Relaxed surfaces of Y2O24Bi20Se10Cu12K (P4mm)

Miller indices refer to the conventional cell with roughly a = 5.5 Å, c = 41.4 Å. A slab's termination, or an adsorbate's site, needn't be the most stable one. Unless it was free, the lattice is the bulk crystal's, which may come from another functional.

A (001) slab with O added as an adsorbate (20 Bi, 12 Cu, 1 K, 25 O, 10 Se and 2 Y atoms), relaxed in RPBE with the first 64 atoms held:
70
Lattice="5.4519 0 0 0 5.4519 0 0 0 54.9105" pbc="T T F"
Bi 2.726 0 6.478
Bi 0 2.726 6.478
O 1.363 1.363 7.524
O 4.089 1.363 7.524
O 1.363 4.089 7.524
O 4.089 4.089 7.524
Y 2.726 2.726 9.149
Y 0 0 9.15
O 1.364 1.364 10.378
O 4.088 1.364 10.378
O 1.364 4.088 10.378
O 4.088 4.088 10.378
Bi 2.726 0 11.64
Bi 0 2.726 11.64
Se 0 0 13.574
Se 2.726 2.726 13.576
Bi 2.726 0 15.29
Bi 0 2.726 15.29
O 1.363 1.363 16.647
O 4.089 1.363 16.647
O 1.363 4.089 16.647
O 4.089 4.089 16.647
Bi 0 0 17.903
Bi 2.726 2.726 17.903
Se 2.726 0 19.834
Se 0 2.726 19.834
Bi 0 0 21.548
Bi 2.726 2.726 21.548
O 1.363 1.363 22.905
O 4.089 1.363 22.905
O 1.363 4.089 22.905
O 4.089 4.089 22.905
Bi 2.726 0 24.161
Bi 0 2.726 24.161
Se 0 0 26.093
Se 2.726 2.726 26.093
Bi 2.726 0 27.807
Bi 0 2.726 27.807
O 1.363 1.363 29.164
O 4.089 1.363 29.164
O 1.363 4.089 29.164
O 4.089 4.089 29.164
Bi 0 0 30.42
Bi 2.726 2.726 30.42
Se 2.726 0 32.353
Se 0 2.726 32.353
Bi 0 0 34.065
Bi 2.726 2.726 34.065
O 1.363 1.363 35.424
O 4.089 1.363 35.424
O 1.363 4.089 35.424
O 4.089 4.089 35.424
Bi 2.726 0 36.689
Bi 0 2.726 36.689
Se 0 0 38.486
Se 2.726 2.726 38.495
Cu 1.353 1.353 40.115
Cu 4.099 1.353 40.115
Cu 1.353 4.099 40.115
Cu 4.099 4.099 40.115
Cu 2.726 0 41.838
Cu 0 2.726 41.838
Cu 2.726 2.726 41.774
Cu 0 0 41.881
Cu 1.399 1.398 43.525
Cu 4.053 1.398 43.525
Cu 1.399 4.054 43.525
Cu 4.053 4.054 43.525
O 0 2.726 44.523
K 0 0 46.067

A (001) slab (20 Bi, 12 Cu, 1 K, 24 O, 10 Se and 2 Y atoms), relaxed in RPBE with the first 64 atoms held:
69
Lattice="5.4519 0 0 0 5.4519 0 0 0 54.9105" pbc="T T F"
Bi 2.726 0 6.478
Bi 0 2.726 6.478
O 1.363 1.363 7.524
O 4.089 1.363 7.524
O 1.363 4.089 7.524
O 4.089 4.089 7.524
Y 2.726 2.726 9.149
Y 0 0 9.15
O 1.364 1.364 10.378
O 4.088 1.364 10.378
O 1.364 4.088 10.378
O 4.088 4.088 10.378
Bi 2.726 0 11.64
Bi 0 2.726 11.64
Se 0 0 13.574
Se 2.726 2.726 13.576
Bi 2.726 0 15.29
Bi 0 2.726 15.29
O 1.363 1.363 16.647
O 4.089 1.363 16.647
O 1.363 4.089 16.647
O 4.089 4.089 16.647
Bi 0 0 17.903
Bi 2.726 2.726 17.903
Se 2.726 0 19.834
Se 0 2.726 19.834
Bi 0 0 21.548
Bi 2.726 2.726 21.548
O 1.363 1.363 22.905
O 4.089 1.363 22.905
O 1.363 4.089 22.905
O 4.089 4.089 22.905
Bi 2.726 0 24.161
Bi 0 2.726 24.161
Se 0 0 26.093
Se 2.726 2.726 26.093
Bi 2.726 0 27.807
Bi 0 2.726 27.807
O 1.363 1.363 29.164
O 4.089 1.363 29.164
O 1.363 4.089 29.164
O 4.089 4.089 29.164
Bi 0 0 30.42
Bi 2.726 2.726 30.42
Se 2.726 0 32.353
Se 0 2.726 32.353
Bi 0 0 34.065
Bi 2.726 2.726 34.065
O 1.363 1.363 35.424
O 4.089 1.363 35.424
O 1.363 4.089 35.424
O 4.089 4.089 35.424
Bi 2.726 0 36.689
Bi 0 2.726 36.689
Se 0 0 38.486
Se 2.726 2.726 38.495
Cu 1.353 1.353 40.115
Cu 4.099 1.353 40.115
Cu 1.353 4.099 40.115
Cu 4.099 4.099 40.115
Cu 2.726 0 41.838
Cu 0 2.726 41.838
Cu 2.726 2.726 41.774
Cu 0 0 41.881
Cu 1.391 1.391 43.488
Cu 4.061 1.391 43.488
Cu 1.39 4.061 43.488
Cu 4.061 4.061 43.488
K 0 5.447 46.181

A (001) slab with CO added as an adsorbate (20 Bi, 1 C, 12 Cu, 1 K, 25 O, 10 Se and 2 Y atoms), relaxed in RPBE with the first 64 atoms held:
71
Lattice="5.4519 0 0 0 5.4519 0 0 0 54.9105" pbc="T T F"
Bi 2.726 0 6.478
Bi 0 2.726 6.478
O 1.363 1.363 7.524
O 4.089 1.363 7.524
O 1.363 4.089 7.524
O 4.089 4.089 7.524
Y 2.726 2.726 9.149
Y 0 0 9.15
O 1.364 1.364 10.378
O 4.088 1.364 10.378
O 1.364 4.088 10.378
O 4.088 4.088 10.378
Bi 2.726 0 11.64
Bi 0 2.726 11.64
Se 0 0 13.574
Se 2.726 2.726 13.576
Bi 2.726 0 15.29
Bi 0 2.726 15.29
O 1.363 1.363 16.647
O 4.089 1.363 16.647
O 1.363 4.089 16.647
O 4.089 4.089 16.647
Bi 0 0 17.903
Bi 2.726 2.726 17.903
Se 2.726 0 19.834
Se 0 2.726 19.834
Bi 0 0 21.548
Bi 2.726 2.726 21.548
O 1.363 1.363 22.905
O 4.089 1.363 22.905
O 1.363 4.089 22.905
O 4.089 4.089 22.905
Bi 2.726 0 24.161
Bi 0 2.726 24.161
Se 0 0 26.093
Se 2.726 2.726 26.093
Bi 2.726 0 27.807
Bi 0 2.726 27.807
O 1.363 1.363 29.164
O 4.089 1.363 29.164
O 1.363 4.089 29.164
O 4.089 4.089 29.164
Bi 0 0 30.42
Bi 2.726 2.726 30.42
Se 2.726 0 32.353
Se 0 2.726 32.353
Bi 0 0 34.065
Bi 2.726 2.726 34.065
O 1.363 1.363 35.424
O 4.089 1.363 35.424
O 1.363 4.089 35.424
O 4.089 4.089 35.424
Bi 2.726 0 36.689
Bi 0 2.726 36.689
Se 0 0 38.486
Se 2.726 2.726 38.495
Cu 1.353 1.353 40.115
Cu 4.099 1.353 40.115
Cu 1.353 4.099 40.115
Cu 4.099 4.099 40.115
Cu 2.726 0 41.838
Cu 0 2.726 41.838
Cu 2.726 2.726 41.774
Cu 0 0 41.881
Cu 1.395 1.409 43.54
Cu 4.057 1.409 43.541
Cu 1.395 4.042 43.541
Cu 4.057 4.042 43.541
C 2.725 2.726 44.62
O 2.725 2.726 45.891
K 2.721 -0.001 46.292
